Relaxed structures from a DFT study of the fcc Cu(111) / 7 atomic planes of Ti-terminated rock-salt TiN(111) / fcc Cu(111) junction

They can include metastable forms and reference structures, such as a clean host or a free molecule. Learned potentials proposed many of the starting structures, and made any amorphous part.

The stack (Cu130N27Ti36), relaxed in r2SCAN under constraints:
193
Lattice="9.0703 0 0 -4.5351 7.8551 0 0 0 42" pbc="T T F"
Cu 5.233 0.201 6.5
Cu 2.791 0.806 6.5
Cu 0.349 1.41 6.5
Cu 6.977 2.014 6.5
Cu 4.535 2.618 6.5
Cu 2.093 3.223 6.5
Cu -0.349 3.827 6.5
Cu 6.279 4.431 6.5
Cu 3.837 5.035 6.5
Cu 1.395 5.64 6.5
Cu -1.047 6.244 6.5
Cu -3.489 6.848 6.5
Cu 3.14 7.452 6.5
Cu 1.395 0.403 8.572
Cu 8.024 1.007 8.572
Cu 5.582 1.611 8.572
Cu 3.14 2.216 8.572
Cu 0.698 2.82 8.572
Cu -1.744 3.424 8.572
Cu 4.884 4.028 8.572
Cu 2.442 4.632 8.572
Cu 0 5.237 8.572
Cu -2.442 5.841 8.572
Cu 4.186 6.445 8.572
Cu 1.744 7.049 8.572
Cu -0.698 7.654 8.572
Cu 6.624 0.594 10.631
Cu 4.19 1.206 10.639
Cu -0.699 2.395 10.64
Cu 5.923 2.998 10.624
Cu -1.396 4.813 10.61
Cu 5.218 5.429 10.61
Cu 2.775 6.036 10.64
Cu 0.356 6.641 10.624
Cu -2.09 7.249 10.61
Cu 4.522 7.853 10.624
Cu 1.743 1.806 10.657
Cu 3.481 3.617 10.658
Cu 1.043 4.216 10.658
Cu 6.243 4.41 12.624
Cu -1.031 6.209 12.628
Cu -3.487 6.869 12.625
Cu 5.248 0.191 12.716
Cu 2.85 0.803 12.704
Cu 0.368 1.376 12.747
Cu 6.96 1.985 12.716
Cu 4.539 2.64 12.747
Cu -0.379 3.756 12.707
Cu 3.792 5.08 12.705
Cu 1.356 5.622 12.749
Cu 3.122 7.464 12.716
Cu 2.089 3.213 12.763
Cu -2.457 5.821 14.571
Cu 1.647 0.375 14.796
Cu 7.05 3.394 14.779
Cu 4.746 4.238 14.797
Cu -0.148 4.998 14.803
Cu 4.295 6.666 14.774
Cu -0.563 7.412 14.775
Cu 8.002 1.083 14.852
Cu 5.503 1.535 14.853
Cu 3.206 2.246 14.873
Cu 0.699 2.713 14.877
Cu 2.35 4.659 14.875
Cu 1.821 7.004 14.852
Ti 0.557 0.604 17.034
Ti 3.606 0.625 17.031
Ti -0.896 3.193 17.032
Ti 2.096 3.209 17.047
Ti 5.121 3.178 17.033
Ti -2.436 5.827 17.014
Ti 0.61 5.842 17.035
Ti 3.578 5.807 17.032
Ti 6.631 0.59 17.051
N 6.638 4.078 18.128
N -0.927 6.706 18.129
N 5.114 6.695 18.127
N 2.086 1.461 18.155
N 5.118 1.457 18.167
N 8.139 1.467 18.167
N 0.589 4.09 18.156
N 3.614 4.072 18.156
N 2.102 6.701 18.167
Ti -0.93 4.96 19.337
Ti 5.127 4.953 19.335
Ti -2.442 7.566 19.335
Ti 0.581 2.337 19.358
Ti 3.609 2.331 19.358
Ti 6.633 2.338 19.352
Ti 2.099 4.957 19.359
Ti 0.582 7.572 19.353
Ti 3.609 7.569 19.353
N 0.583 0.589 20.592
N 3.607 0.587 20.591
N 6.632 0.589 20.602
N -0.928 3.209 20.592
N 2.097 3.208 20.592
N 5.121 3.206 20.592
N -2.439 5.826 20.582
N 0.586 5.828 20.592
N 3.61 5.826 20.592
Ti 2.094 1.459 21.825
Ti 5.123 1.455 21.847
Ti 8.137 1.463 21.848
Ti 0.584 4.084 21.826
Ti 3.612 4.079 21.825
Ti 6.63 4.077 21.831
Ti -0.923 6.698 21.831
Ti 2.1 6.705 21.848
Ti 5.119 6.701 21.831
N 0.579 2.343 23.027
N 3.604 2.325 23.027
N 5.124 4.949 23.016
N -0.925 4.958 23.017
N 2.108 4.954 23.028
N -2.444 7.57 23.016
N 6.626 2.338 23.055
N 0.586 7.564 23.056
N 3.614 7.576 23.056
Ti 3.582 0.574 24.149
Ti 2.097 3.207 24.136
Ti -2.438 5.826 24.132
Ti 3.636 5.811 24.149
Ti 0.615 0.609 24.152
Ti 6.63 0.591 24.17
Ti -0.928 3.237 24.15
Ti 5.089 3.223 24.152
Ti 0.587 5.79 24.153
Cu 1.841 1.752 26.308
Cu 3.493 3.694 26.308
Cu 0.983 4.162 26.31
Cu -1.315 4.872 26.331
Cu 5.26 5.324 26.331
Cu -2.165 7.261 26.332
Cu 4.34 1.408 26.383
Cu -0.557 2.168 26.384
Cu 6.211 3.011 26.405
Cu 2.545 6.028 26.389
Cu 0.218 6.849 26.411
Cu 4.432 7.595 26.408
Cu 6.648 0.581 26.613
Cu 2.833 0.785 28.435
Cu 2.101 3.194 28.421
Cu -0.349 3.766 28.435
Cu 3.823 5.031 28.437
Cu 0.398 1.327 28.477
Cu 4.569 2.651 28.478
Cu 6.3 4.421 28.467
Cu 1.34 5.604 28.48
Cu -1.059 6.215 28.468
Cu -3.467 6.798 28.467
Cu 5.221 0.198 28.557
Cu 7.017 1.996 28.558
Cu 3.142 7.392 28.558
Cu 1.414 0.37 30.544
Cu 3.146 2.19 30.526
Cu 0.709 2.789 30.526
Cu 4.889 4.011 30.544
Cu 2.446 4.601 30.527
Cu -0.001 5.2 30.545
Cu 8.042 0.977 30.573
Cu 5.585 1.594 30.574
Cu -1.734 3.408 30.559
Cu -2.435 5.812 30.553
Cu 4.203 6.409 30.56
Cu 1.744 7.013 30.574
Cu -0.702 7.621 30.56
Cu 6.631 0.566 32.612
Cu 4.189 1.17 32.612
Cu 1.747 1.774 32.612
Cu -0.695 2.378 32.612
Cu 5.933 2.983 32.612
Cu 3.491 3.587 32.612
Cu 1.049 4.191 32.612
Cu -1.393 4.795 32.612
Cu 5.235 5.4 32.612
Cu 2.793 6.004 32.612
Cu 0.351 6.608 32.612
Cu -2.091 7.212 32.612
Cu 4.537 7.817 32.612
Cu 5.235 0.163 34.684
Cu 2.793 0.767 34.684
Cu 0.351 1.371 34.684
Cu 6.979 1.976 34.684
Cu 4.537 2.58 34.684
Cu 2.095 3.184 34.684
Cu -0.347 3.788 34.684
Cu 6.282 4.393 34.684
Cu 3.84 4.997 34.684
Cu 1.398 5.601 34.684
Cu -1.044 6.205 34.684
Cu -3.486 6.809 34.684
Cu 3.142 7.414 34.684

The stack (Cu130N27Ti36), relaxed in r2SCAN under constraints:
193
Lattice="9.0703 0 0 -4.5351 7.8551 0 0 0 42" pbc="T T F"
Cu 5.233 0.201 6.5
Cu 2.791 0.806 6.5
Cu 0.349 1.41 6.5
Cu 6.977 2.014 6.5
Cu 4.535 2.618 6.5
Cu 2.093 3.223 6.5
Cu -0.349 3.827 6.5
Cu 6.279 4.431 6.5
Cu 3.837 5.035 6.5
Cu 1.395 5.64 6.5
Cu -1.047 6.244 6.5
Cu -3.489 6.848 6.5
Cu 3.14 7.452 6.5
Cu 1.395 0.403 8.572
Cu 8.024 1.007 8.572
Cu 5.582 1.611 8.572
Cu 3.14 2.216 8.572
Cu 0.698 2.82 8.572
Cu -1.744 3.424 8.572
Cu 4.884 4.028 8.572
Cu 2.442 4.632 8.572
Cu 0 5.237 8.572
Cu -2.442 5.841 8.572
Cu 4.186 6.445 8.572
Cu 1.744 7.049 8.572
Cu -0.698 7.654 8.572
Cu 6.617 0.597 10.648
Cu 4.193 1.2 10.616
Cu 1.737 1.809 10.61
Cu -0.716 2.412 10.629
Cu 5.929 3.013 10.638
Cu 3.49 3.623 10.639
Cu -1.402 4.808 10.632
Cu 5.226 5.421 10.64
Cu 0.345 6.627 10.642
Cu -2.102 7.228 10.607
Cu 4.516 7.846 10.624
Cu 1.04 4.216 10.651
Cu 2.783 6.033 10.663
Cu 2.795 0.778 12.607
Cu 0.326 1.442 12.649
Cu 5.201 0.159 12.718
Cu 6.958 2.017 12.748
Cu 4.564 2.599 12.697
Cu 2.141 3.208 12.701
Cu -0.357 3.798 12.743
Cu 6.265 4.414 12.741
Cu -1.089 6.177 12.671
Cu -3.529 6.858 12.664
Cu 3.093 7.478 12.737
Cu 3.849 5.049 12.753
Cu 1.384 5.598 12.75
Cu 1.389 0.505 14.617
Cu 3.277 2.031 14.721
Cu -0.858 7.478 14.709
Cu 8.11 1.16 14.837
Cu 5.634 1.433 14.848
Cu 0.871 2.893 14.802
Cu -0.098 5.182 14.847
Cu -2.704 5.87 14.8
Cu 4.076 6.612 14.84
Cu -1.788 3.454 14.893
Cu 4.861 3.916 14.856
Cu 2.54 4.615 14.867
Cu 1.642 6.949 14.868
Ti 1.262 0.066 17.026
Ti 4.35 0.121 17.037
Ti 7.317 0.1 17.048
Ti -0.26 2.728 17.046
Ti 5.824 2.729 17.05
Ti 2.777 2.763 17.036
Ti -1.726 5.319 17.045
Ti 4.309 5.323 17.047
Ti 1.282 5.336 17.058
N 1.276 1.839 18.131
N 4.297 1.86 18.149
N -1.731 7.087 18.133
N 7.323 1.845 18.172
N -0.229 4.462 18.174
N 2.794 4.473 18.176
N 5.824 4.468 18.17
N 1.282 7.083 18.172
N 4.3 7.078 18.159
Ti 2.789 0.974 19.339
Ti -0.227 0.968 19.354
Ti 5.813 0.975 19.365
Ti -1.74 3.593 19.374
Ti 1.279 3.59 19.362
Ti 4.302 3.594 19.363
Ti -3.25 6.214 19.36
Ti -0.23 6.217 19.361
Ti 2.794 6.213 19.358
N 1.285 0.101 20.597
N 4.297 0.102 20.599
N 7.329 0.104 20.603
N -0.23 2.722 20.605
N 2.792 2.716 20.595
N 5.816 2.724 20.608
N -1.742 5.341 20.612
N 1.277 5.337 20.605
N 4.311 5.338 20.605
Ti 1.279 1.848 21.834
Ti 4.304 1.846 21.837
Ti 7.331 1.851 21.847
Ti 2.794 4.469 21.839
Ti 1.278 7.085 21.847
Ti 4.306 7.081 21.846
Ti -0.234 4.474 21.858
Ti 5.823 4.466 21.861
Ti -1.746 7.08 21.854
N -0.232 0.978 23.03
N 2.782 0.975 23.04
N 5.814 0.971 23.029
N 1.287 3.602 23.039
N 4.309 3.583 23.042
N 2.796 6.212 23.031
N -1.736 3.592 23.072
N -3.261 6.208 23.07
N -0.23 6.22 23.065
Ti 7.327 0.103 24.142
Ti 1.257 0.118 24.166
Ti 4.3 0.137 24.163
Ti -0.196 2.707 24.164
Ti 2.792 2.72 24.155
Ti 5.817 2.689 24.168
Ti -1.738 5.345 24.185
Ti 4.272 5.316 24.164
Ti 1.304 5.352 24.164
Cu 8.704 0.542 26.343
Cu 6.191 1.03 26.34
Cu 3.893 1.741 26.335
Cu 1.395 2.18 26.329
Cu 3.024 4.154 26.334
Cu 2.492 6.498 26.339
Cu -1.314 2.864 26.412
Cu 5.419 3.719 26.422
Cu 0.54 4.466 26.401
Cu 4.982 6.124 26.424
Cu 0.106 6.899 26.406
Cu -2.19 7.707 26.414
Cu -1.771 5.283 26.629
Cu 7.298 0.06 28.453
Cu 4.846 0.631 28.456
Cu 2.429 1.28 28.473
Cu -0.046 1.891 28.458
Cu 6.532 2.471 28.5
Cu 4.132 3.082 28.476
Cu 1.724 3.659 28.468
Cu 3.487 5.504 28.459
Cu 1.055 6.042 28.495
Cu -3.835 7.368 28.508
Cu -0.733 4.25 28.572
Cu 5.878 4.916 28.579
Cu -1.39 6.706 28.574
Cu 7.641 1.464 30.549
Cu 1.366 7.504 30.547
Cu 3.459 0.269 30.576
Cu 1.014 0.874 30.566
Cu 5.191 2.061 30.563
Cu 2.758 2.673 30.564
Cu 0.328 3.27 30.577
Cu -2.132 3.874 30.593
Cu 4.49 4.48 30.579
Cu 2.072 5.084 30.561
Cu -0.369 5.691 30.592
Cu -2.825 6.31 30.595
Cu 3.805 6.906 30.551
Cu 8.683 0.446 32.632
Cu 6.241 1.05 32.632
Cu 3.799 1.654 32.632
Cu 1.357 2.259 32.632
Cu -1.085 2.863 32.632
Cu 5.544 3.467 32.632
Cu 3.102 4.071 32.632
Cu 0.66 4.676 32.632
Cu -1.782 5.28 32.632
Cu 4.846 5.884 32.632
Cu 2.404 6.488 32.632
Cu -0.038 7.093 32.632
Cu -2.48 7.697 32.632
Cu 7.288 0.043 34.704
Cu 4.846 0.647 34.704
Cu 2.404 1.252 34.704
Cu -0.038 1.856 34.704
Cu 6.59 2.46 34.704
Cu 4.148 3.064 34.704
Cu 1.706 3.669 34.704
Cu -0.736 4.273 34.704
Cu 5.892 4.877 34.704
Cu 3.45 5.481 34.704
Cu 1.008 6.085 34.704
Cu -1.434 6.69 34.704
Cu -3.876 7.294 34.704

The stack (Cu130N27Ti36), relaxed in r2SCAN under constraints:
193
Lattice="9.0703 0 0 -4.5351 7.8551 0 0 0 42" pbc="T T F"
Cu 5.233 0.201 6.5
Cu 2.791 0.806 6.5
Cu 0.349 1.41 6.5
Cu 6.977 2.014 6.5
Cu 4.535 2.618 6.5
Cu 2.093 3.223 6.5
Cu -0.349 3.827 6.5
Cu 6.279 4.431 6.5
Cu 3.837 5.035 6.5
Cu 1.395 5.64 6.5
Cu -1.047 6.244 6.5
Cu -3.489 6.848 6.5
Cu 3.14 7.452 6.5
Cu 1.395 0.403 8.572
Cu 8.024 1.007 8.572
Cu 5.582 1.611 8.572
Cu 3.14 2.216 8.572
Cu 0.698 2.82 8.572
Cu -1.744 3.424 8.572
Cu 4.884 4.028 8.572
Cu 2.442 4.632 8.572
Cu 0 5.237 8.572
Cu -2.442 5.841 8.572
Cu 4.186 6.445 8.572
Cu 1.744 7.049 8.572
Cu -0.698 7.654 8.572
Cu 6.625 0.578 10.64
Cu 4.184 1.182 10.633
Cu 5.929 2.992 10.61
Cu 3.475 3.61 10.618
Cu 1.035 4.219 10.648
Cu -1.387 4.821 10.625
Cu 5.235 5.429 10.607
Cu 2.776 6.036 10.623
Cu 0.348 6.634 10.639
Cu -2.084 7.244 10.634
Cu 4.534 7.841 10.649
Cu 1.742 1.8 10.659
Cu -0.699 2.396 10.653
Cu 6.286 4.378 12.622
Cu 3.828 5.057 12.625
Cu 5.222 0.171 12.744
Cu 2.81 0.808 12.75
Cu 6.948 1.936 12.703
Cu 4.501 2.594 12.65
Cu 2.057 3.254 12.723
Cu -0.382 3.787 12.742
Cu 1.38 5.646 12.735
Cu -1.024 6.215 12.715
Cu -3.424 6.827 12.683
Cu 3.153 7.42 12.737
Cu 0.36 1.379 12.751
Cu 4.833 4.048 14.588
Cu -2.325 5.585 14.743
Cu 5.317 1.602 14.822
Cu 3.007 2.369 14.822
Cu 7.17 3.2 14.783
Cu 2.537 4.822 14.803
Cu 4.409 6.459 14.759
Cu 1.501 0.369 14.856
Cu 8.04 0.93 14.857
Cu 0.621 2.781 14.874
Cu 0.069 5.118 14.858
Cu 1.759 7.122 14.88
Cu -0.728 7.518 14.872
Ti 3.449 1.203 17.042
Ti 6.481 1.216 17.042
Ti 1.91 3.832 17.043
Ti 4.963 3.822 17.022
Ti -1.058 3.865 17.044
Ti -2.604 6.504 17.036
Ti 0.422 6.468 17.05
Ti 3.405 6.478 17.039
Ti 0.42 1.231 17.061
N 3.446 2.969 18.143
N 6.478 2.976 18.143
N 4.95 5.591 18.125
N 1.933 0.361 18.175
N 4.963 0.355 18.169
N 7.98 0.352 18.17
N 0.418 2.973 18.178
N -1.098 5.604 18.159
N 1.926 5.584 18.166
Ti -2.607 4.722 19.348
Ti 3.449 4.713 19.346
Ti -1.092 2.103 19.358
Ti 1.935 2.101 19.36
Ti 4.96 2.106 19.352
Ti 0.418 4.72 19.368
Ti -4.118 7.333 19.36
Ti -1.094 7.339 19.368
Ti 1.935 7.336 19.366
N 0.422 1.226 20.603
N 3.444 1.228 20.602
N 6.466 1.231 20.601
N 1.935 3.848 20.597
N 4.958 3.85 20.595
N -1.096 3.853 20.604
N -2.604 6.461 20.607
N 0.417 6.464 20.608
N 3.449 6.459 20.6
Ti 4.952 0.356 21.843
Ti 7.981 0.354 21.846
Ti 0.418 2.976 21.839
Ti 3.446 2.972 21.835
Ti 6.472 2.978 21.844
Ti 1.934 5.593 21.838
Ti 1.928 0.35 21.853
Ti -1.096 5.598 21.862
Ti 4.961 5.59 21.851
N -1.091 2.103 23.034
N 1.925 2.103 23.035
N 4.954 2.097 23.029
N 0.427 4.731 23.044
N 3.45 4.71 23.04
N 1.937 7.339 23.026
N -2.596 4.717 23.077
N -4.124 7.337 23.055
N -1.096 7.341 23.068
Ti 6.467 1.225 24.143
Ti 0.408 1.24 24.162
Ti 3.438 1.258 24.162
Ti -1.05 3.828 24.166
Ti 1.935 3.845 24.154
Ti 4.952 3.814 24.166
Ti 3.419 6.449 24.158
Ti -2.625 6.478 24.182
Ti 0.447 6.488 24.164
Cu 7.952 1.618 26.341
Cu 3.165 2.866 26.323
Cu 0.643 3.258 26.335
Cu 2.352 5.234 26.344
Cu 1.802 7.577 26.332
Cu 3.977 0.192 26.394
Cu 1.637 0.953 26.378
Cu 5.478 2.187 26.353
Cu 4.766 4.832 26.437
Cu -0.104 5.569 26.429
Cu 4.316 7.207 26.393
Cu -1.985 3.978 26.464
Cu -2.383 6.395 26.616
Cu 0.013 0.612 28.487
Cu 6.6 1.159 28.454
Cu 4.158 1.744 28.457
Cu 1.744 2.38 28.46
Cu -0.732 2.981 28.472
Cu 5.853 3.576 28.525
Cu 3.461 4.186 28.477
Cu 1.05 4.753 28.482
Cu 2.814 6.606 28.455
Cu 0.37 7.145 28.491
Cu -1.404 5.353 28.588
Cu 5.217 6.029 28.568
Cu -2.071 7.822 28.56
Cu 7.666 0.153 30.546
Cu 5.223 0.752 30.548
Cu 2.782 1.371 30.574
Cu 0.34 1.972 30.561
Cu 6.965 2.563 30.557
Cu 4.514 3.163 30.571
Cu 2.086 3.773 30.565
Cu -0.346 4.37 30.584
Cu -2.808 4.979 30.598
Cu 3.819 5.585 30.573
Cu 1.398 6.188 30.56
Cu -1.046 6.798 30.59
Cu -3.5 7.415 30.59
Cu 3.827 0.34 32.633
Cu 1.385 0.944 32.633
Cu 8.013 1.548 32.633
Cu 5.571 2.152 32.633
Cu 3.129 2.756 32.633
Cu 0.687 3.361 32.633
Cu -1.755 3.965 32.633
Cu 4.874 4.569 32.633
Cu 2.432 5.173 32.633
Cu -0.01 5.778 32.633
Cu -2.452 6.382 32.633
Cu 4.176 6.986 32.633
Cu 1.734 7.59 32.633
Cu -0.01 0.541 34.704
Cu 6.618 1.145 34.704
Cu 4.176 1.749 34.704
Cu 1.734 2.354 34.704
Cu -0.708 2.958 34.704
Cu 5.92 3.562 34.704
Cu 3.478 4.166 34.704
Cu 1.036 4.771 34.704
Cu -1.406 5.375 34.704
Cu 5.222 5.979 34.704
Cu 2.78 6.583 34.704
Cu 0.338 7.188 34.704
Cu -2.104 7.792 34.704

The stack (Cu129N27Ti36), relaxed in r2SCAN under constraints:
192
Lattice="9.0703 0 0 -4.5351 7.8551 0 0 0 42" pbc="T T F"
Cu 5.233 0.201 6.5
Cu 2.791 0.806 6.5
Cu 0.349 1.41 6.5
Cu 6.977 2.014 6.5
Cu 4.535 2.618 6.5
Cu 2.093 3.223 6.5
Cu -0.349 3.827 6.5
Cu 6.279 4.431 6.5
Cu 3.837 5.035 6.5
Cu 1.395 5.64 6.5
Cu -1.047 6.244 6.5
Cu -3.489 6.848 6.5
Cu 3.14 7.452 6.5
Cu 1.395 0.403 8.572
Cu 8.024 1.007 8.572
Cu 5.582 1.611 8.572
Cu 3.14 2.216 8.572
Cu 0.698 2.82 8.572
Cu -1.744 3.424 8.572
Cu 4.884 4.028 8.572
Cu 2.442 4.632 8.572
Cu 0 5.237 8.572
Cu -2.442 5.841 8.572
Cu 4.186 6.445 8.572
Cu 1.744 7.049 8.572
Cu -0.698 7.654 8.572
Cu 6.622 0.596 10.625
Cu 4.192 1.216 10.632
Cu 1.744 1.804 10.644
Cu -0.695 2.389 10.632
Cu 5.929 3.013 10.631
Cu 3.479 3.622 10.645
Cu 1.038 4.216 10.644
Cu -1.401 4.818 10.626
Cu 5.22 5.432 10.627
Cu 2.765 6.037 10.632
Cu 0.34 6.642 10.63
Cu -2.093 7.247 10.626
Cu 4.529 7.842 10.631
Cu 5.241 0.193 12.699
Cu 2.856 0.805 12.693
Cu 0.38 1.356 12.733
Cu 6.958 1.993 12.699
Cu 4.545 2.667 12.733
Cu 2.084 3.214 12.728
Cu -0.387 3.749 12.692
Cu 6.249 4.456 12.684
Cu 3.784 5.089 12.692
Cu 1.329 5.621 12.731
Cu -1.073 6.2 12.683
Cu -3.459 6.842 12.683
Cu 3.124 7.462 12.699
Cu 7.024 3.417 14.749
Cu 4.317 6.681 14.748
Cu -0.567 7.392 14.748
Cu 1.681 0.31 14.769
Cu 7.994 1.086 14.809
Cu 5.497 1.542 14.809
Cu 3.197 2.253 14.825
Cu 0.691 2.717 14.826
Cu 4.786 4.312 14.768
Cu 2.346 4.657 14.825
Cu -0.229 5.004 14.768
Cu 1.817 7.004 14.808
Ti -2.457 5.827 16.772
Ti 0.541 0.598 16.96
Ti 3.587 0.621 16.962
Ti 6.613 0.59 16.996
Ti -0.918 3.196 16.963
Ti 2.078 3.209 16.99
Ti 5.108 3.184 16.96
Ti 0.586 5.845 16.961
Ti 3.565 5.809 16.963
N 6.619 4.094 18.035
N -0.959 6.699 18.035
N 5.109 6.689 18.036
N 2.068 1.459 18.083
N 5.1 1.46 18.1
N 8.122 1.466 18.099
N 0.568 4.093 18.083
N 3.598 4.075 18.083
N 2.082 6.701 18.1
Ti -0.96 4.967 19.238
Ti 5.119 4.96 19.237
Ti -2.461 7.555 19.237
Ti 0.56 2.336 19.287
Ti 3.594 2.332 19.287
Ti 6.615 2.334 19.28
Ti 2.08 4.961 19.288
Ti 0.568 7.575 19.28
Ti 3.587 7.573 19.28
N 0.567 0.587 20.514
N 3.586 0.585 20.514
N 6.613 0.591 20.527
N -0.948 3.214 20.514
N 2.078 3.209 20.517
N 5.105 3.212 20.514
N -2.457 5.827 20.495
N 0.563 5.829 20.514
N 3.596 5.827 20.514
Ti 2.075 1.459 21.747
Ti 0.564 4.086 21.748
Ti 3.595 4.081 21.748
Ti 6.611 4.08 21.75
Ti -0.943 6.699 21.749
Ti 5.102 6.702 21.749
Ti 5.105 1.457 21.772
Ti 8.118 1.464 21.774
Ti 2.082 6.706 21.773
N -0.945 4.96 22.938
N 5.106 4.951 22.938
N -2.462 7.571 22.938
N 0.56 2.345 22.951
N 3.586 2.327 22.95
N 6.607 2.34 22.98
N 2.089 4.956 22.951
N 0.565 7.565 22.977
N 3.598 7.576 22.98
Ti 0.597 0.61 24.076
Ti 3.565 0.575 24.072
Ti 6.611 0.588 24.094
Ti -0.948 3.24 24.074
Ti 2.078 3.208 24.06
Ti 5.071 3.224 24.075
Ti -2.456 5.827 24.057
Ti 0.568 5.794 24.076
Ti 3.618 5.812 24.073
Cu 1.821 1.767 26.237
Cu 3.474 3.717 26.233
Cu 0.972 4.182 26.237
Cu 4.318 1.431 26.306
Cu -0.573 2.194 26.316
Cu 6.192 3.039 26.332
Cu -1.326 4.892 26.257
Cu 5.241 5.349 26.258
Cu 2.527 6.058 26.313
Cu 0.203 6.872 26.333
Cu -2.182 7.277 26.257
Cu 4.413 7.621 26.338
Cu 6.629 0.614 26.539
Cu 2.086 3.218 28.349
Cu 2.817 0.808 28.362
Cu 0.382 1.353 28.408
Cu 4.553 2.676 28.403
Cu -0.363 3.792 28.365
Cu 6.284 4.448 28.395
Cu 3.806 5.056 28.364
Cu 1.325 5.629 28.406
Cu -1.074 6.24 28.394
Cu -3.484 6.824 28.396
Cu 5.205 0.222 28.483
Cu 7.001 2.023 28.488
Cu 3.124 7.419 28.486
Cu 1.399 0.397 30.474
Cu 8.027 1.004 30.503
Cu 5.57 1.621 30.502
Cu 3.132 2.217 30.455
Cu 0.694 2.816 30.456
Cu -1.749 3.436 30.489
Cu 4.873 4.038 30.472
Cu 2.432 4.628 30.456
Cu -0.015 5.227 30.474
Cu -2.449 5.839 30.482
Cu 4.187 6.436 30.488
Cu 1.729 7.04 30.503
Cu -0.717 7.648 30.488
Cu 6.617 0.594 32.542
Cu 4.175 1.198 32.542
Cu 1.733 1.802 32.542
Cu -0.709 2.407 32.542
Cu 5.919 3.011 32.542
Cu 3.477 3.615 32.542
Cu 1.035 4.219 32.542
Cu -1.407 4.824 32.542
Cu 5.221 5.428 32.542
Cu 2.779 6.032 32.542
Cu 0.337 6.636 32.542
Cu -2.105 7.24 32.542
Cu 4.524 7.845 32.542
Cu 5.221 0.191 34.614
Cu 2.779 0.795 34.614
Cu 0.337 1.399 34.614
Cu 6.965 2.004 34.614
Cu 4.523 2.608 34.614
Cu 2.082 3.212 34.614
Cu -0.36 3.816 34.614
Cu 6.268 4.421 34.614
Cu 3.826 5.025 34.614
Cu 1.384 5.629 34.614
Cu -1.058 6.233 34.614
Cu -3.5 6.838 34.614
Cu 3.128 7.442 34.614
